Relaxed crystal structures

ScVO4 (I41/a), relaxed in PBE0:
{"group": "I4_1/a", "origin": 2, "cell": {"a": 4.836, "c": 10.642}, "sites": [["Sc", "4a", 0, 0.25, 0.125], ["V", "4b", 0, 0.25, 0.625], ["O", "16f", 0.1598, 0.0105, 0.2937]]}
